Relaxed crystal structures

Er2NpO6 (P42/mnm), relaxed in r2SCAN+U:
{"group": "P4_2/mnm", "cell": {"a": 5.007, "c": 10.241}, "sites": [["Er", "4e", 0, 0, 0.3341], ["Np", "2a", 0, 0, 0], ["O", "4f", 0.2933, 0.2933, 0], ["O", "8j", 0.3137, 0.3137, 0.3438]]}

Na4NpO5 (I4/m), relaxed in r2SCAN+U:
{"group": "I4/m", "cell": {"a": 7.468, "c": 4.617}, "sites": [["Na", "8h", 0.1973, 0.4025, 0], ["Np", "2a", 0, 0, 0], ["O", "2b", 0, 0, 0.5], ["O", "8h", 0.0784, 0.7435, 0]]}

BaNpO4 (Pbcm), relaxed in r2SCAN+U:
{"group": "Pbcm", "cell": {"a": 5.737, "b": 8.123, "c": 8.211}, "sites": [["Ba", "4d", 0.4771, 0.1977, 0.25], ["Np", "4a", 0, 0, 0], ["O", "4c", 0.1488, 0.25, 0], ["O", "4d", 0.1206, 0.5261, 0.25], ["O", "8e", 0.2936, 0.5745, 0.5682]]}

Na2NpO4 (Pbca), relaxed in r2SCAN+U:
{"group": "Pbca", "cell": {"a": 5.765, "b": 5.951, "c": 11.546}, "sites": [["Na", "8c", -0.0008, 0.0581, 0.3392], ["Np", "4a", 0, 0, 0], ["O", "8c", 0.2018, 0.2927, 0.0463], ["O", "8c", 0.8931, 0.9654, 0.1538]]}
